Relaxed structures from a DFT study of the reaction MoOF3* → MoOF2* + F* on Mo(110) precovered with 10.7 O per nm²

They can include metastable forms and reference structures, such as a clean host or a free molecule. Learned potentials proposed many of the starting structures, and made any amorphous part.

A slab (Mo64O12), relaxed in rev-vdW-DF2 with the first 32 atoms held:
76
Lattice="10.9074 0 0 -3.6358 10.2836 0 0 0 22.5" pbc="T T F"
Mo 0 0 6
Mo 2.727 0 6
Mo 5.454 0 6
Mo 8.181 0 6
Mo -0.909 2.571 6
Mo 1.818 2.571 6
Mo 4.545 2.571 6
Mo 7.272 2.571 6
Mo -1.818 5.142 6
Mo 0.909 5.142 6
Mo 3.636 5.142 6
Mo 6.363 5.142 6
Mo -2.727 7.713 6
Mo 0 7.713 6
Mo 2.727 7.713 6
Mo 5.454 7.713 6
Mo 0.909 1.285 8.226
Mo 3.636 1.285 8.226
Mo 6.363 1.285 8.226
Mo 9.089 1.285 8.226
Mo 0 3.856 8.226
Mo 2.727 3.856 8.226
Mo 5.454 3.856 8.226
Mo 8.181 3.856 8.226
Mo -0.909 6.427 8.226
Mo 1.818 6.427 8.226
Mo 4.545 6.427 8.226
Mo 7.272 6.427 8.226
Mo -1.818 8.998 8.226
Mo 0.909 8.998 8.226
Mo 3.636 8.998 8.226
Mo 6.363 8.998 8.226
Mo 0.926 5.13 10.44
Mo 0.013 7.68 10.434
Mo 5.479 7.674 10.443
Mo -2.748 7.773 10.43
Mo -0.904 10.264 10.439
Mo 10.888 0.041 10.467
Mo 4.564 2.498 10.468
Mo 7.32 2.531 10.516
Mo 1.821 2.566 10.454
Mo 9.987 2.592 10.546
Mo 3.659 5.082 10.466
Mo 6.388 5.115 10.467
Mo 9.073 5.18 10.505
Mo 2.755 7.639 10.459
Mo 1.836 10.192 10.456
Mo 4.593 10.239 10.505
Mo -1.732 9.038 12.527
Mo -0.919 6.556 12.573
Mo 6.485 0.923 12.65
Mo 3.729 1.198 12.683
Mo 1.064 1.328 12.683
Mo 5.541 3.491 12.672
Mo 2.802 3.768 12.731
Mo 0.079 3.976 12.687
Mo 4.643 6.07 12.67
Mo 1.867 6.359 12.72
Mo 7.196 6.811 12.672
Mo 3.78 8.606 12.673
Mo 0.967 8.947 12.684
Mo 6.319 9.428 12.819
Mo 8.056 4.29 12.85
Mo 8.946 1.733 12.986
O 8.047 0.017 13.734
O 6.399 5.17 13.689
O 5.548 7.758 13.665
O 7.149 2.556 13.752
O 5.011 0.23 13.893
O 10.482 0.729 13.882
O 4.108 2.764 13.919
O 1.345 2.951 13.885
O 9.483 3.423 13.931
O 3.209 5.396 13.918
O 0.305 5.67 13.859
O 2.261 7.989 13.889
